Relaxed crystal structures

CsBaBi (Pnma), relaxed in PBE:
{"group": "Pnma", "cell": {"a": 10.074, "b": 5.966, "c": 10.327}, "sites": [["Bi", "4c", 0.2966, 0.25, 0.1026], ["Cs", "4c", 0.0134, 0.25, 0.8285], ["Ba", "4c", 0.1503, 0.25, 0.4173]]}

CsHgI (P63/mmc), relaxed in PBE:
{"group": "P6_3/mmc", "cell": {"a": 6.728, "c": 7.757}, "sites": [["Cs", "2c", "1/3", "2/3", 0.25], ["Hg", "2a", 0, 0, 0], ["I", "2d", "1/3", "2/3", 0.75]]}

CsI (P63/mmc), relaxed in PBE:
{"group": "P6_3/mmc", "cell": {"a": 6.662, "c": 7.786}, "sites": [["Cs", "2c", "1/3", "2/3", 0.25], ["I", "2d", "1/3", "2/3", 0.75]]}

Cs2I (I41/amd), relaxed in PBE:
{"group": "I4_1/amd", "origin": 2, "cell": {"a": 7.834, "c": 15.99}, "sites": [["Cs", "8e", 0, 0.25, 0.1205], ["I", "4a", 0, 0.75, 0.125]]}

Cs2Te (I41/amd), relaxed in PBE:
{"group": "I4_1/amd", "origin": 2, "cell": {"a": 7.27, "c": 19.395}, "sites": [["Cs", "8e", 0, 0.25, 0.0694], ["Te", "4a", 0, 0.75, 0.125]]}
